Relaxed structures: GaAs/Al0.8125Ga0.1875As0.8125P0.1875 on GaAs(001)

Each layer is strained to the substrate's lattice, and an alloy is one quasirandom cell.

A superlattice of the two layers (Al20As43Ga28P5), relaxed in r2SCAN:
96
Lattice="7.9917 0 0 0 7.9917 0 0 0 33.7415" pbc="T T T"
Ga 3.998 4.04 0.688
Ga 7.988 4 0.721
Ga 3.987 7.948 0.676
Ga 0.007 7.988 0.709
As 2.006 4.006 2.116
As 5.985 4.004 2.118
As 2.005 7.981 2.116
As 5.985 7.983 2.101
Ga 2.008 1.998 3.519
Ga 5.984 1.995 3.516
Ga 1.999 5.993 3.538
Ga 5.993 5.997 3.532
As -0.001 1.996 4.927
As 3.996 1.996 4.946
As 3.997 5.995 4.95
As 7.991 5.995 4.946
Ga 0 0.004 6.355
Ga 3.996 0.001 6.363
Ga -0.001 3.992 6.353
Ga 3.997 3.995 6.36
As 1.996 0.001 7.773
As 5.996 0.001 7.773
As 1.997 3.994 7.773
As 5.996 3.994 7.772
Ga 1.998 1.997 9.189
Ga 5.995 1.998 9.188
Ga 1.997 5.994 9.188
Ga 5.995 5.994 9.186
As 3.998 1.996 10.602
As 7.991 1.996 10.602
As 3.998 5.995 10.603
As 7.991 5.995 10.602
Ga 4 0.001 12.02
Ga 7.988 0 12.018
Ga 0 3.995 12.012
Ga 3.996 3.994 12.014
As 1.997 0.002 13.425
As 5.996 0.001 13.445
As 1.997 3.993 13.425
As 5.996 3.993 13.427
Ga 1.993 1.997 14.843
Ga 1.998 5.994 14.833
Ga 5.995 5.983 14.849
Ga 5.999 2.008 14.858
As 0.007 2.006 16.285
As 3.99 2.006 16.264
As 0.008 5.985 16.262
As 3.988 5.985 16.258
Al 0.046 4.009 17.704
Al 3.951 3.998 17.686
Al 0 7.979 17.673
Al 3.996 7.989 17.655
P 2.008 4.005 19.069
As 5.986 4.001 19.061
As 2.007 7.982 19.071
As 5.985 7.985 19.085
Al 2.002 2.04 20.424
Al 5.991 2.011 20.479
Al 2.041 5.952 20.459
Ga 5.948 5.979 20.508
As 0.017 2.015 21.861
As 3.979 2.013 21.867
As 0.017 5.978 21.857
P 3.977 5.977 21.862
Al 3.987 7.944 23.212
Al 0.006 7.987 23.247
Al 0.043 4.002 23.294
Al 3.953 4.04 23.259
P 2.006 4.002 24.642
As 5.986 3.999 24.641
As 2.006 7.986 24.643
As 5.985 7.989 24.644
Al 2.004 2.043 26.011
Ga 1.998 5.95 26.018
Al 5.987 2.008 26.061
Ga 5.994 5.985 26.065
As 0.016 2.015 27.457
As 3.979 2.016 27.455
As 0.017 5.979 27.46
As 3.979 5.979 27.46
Al 3.981 0.002 28.842
Al 0.045 4.003 28.903
Al 3.952 3.996 28.893
Al 0.015 7.987 28.852
As 5.986 7.985 30.247
P 2.006 4.006 30.272
As 5.987 4.003 30.264
As 2.005 7.983 30.275
Al 2.001 2.042 31.625
Al 5.992 1.996 31.656
Al 2.045 5.951 31.662
Ga 5.944 5.995 31.692
As 0.008 2.004 33.045
As 3.988 2.005 33.048
As 0.007 5.988 33.042
P 3.987 5.987 33.048
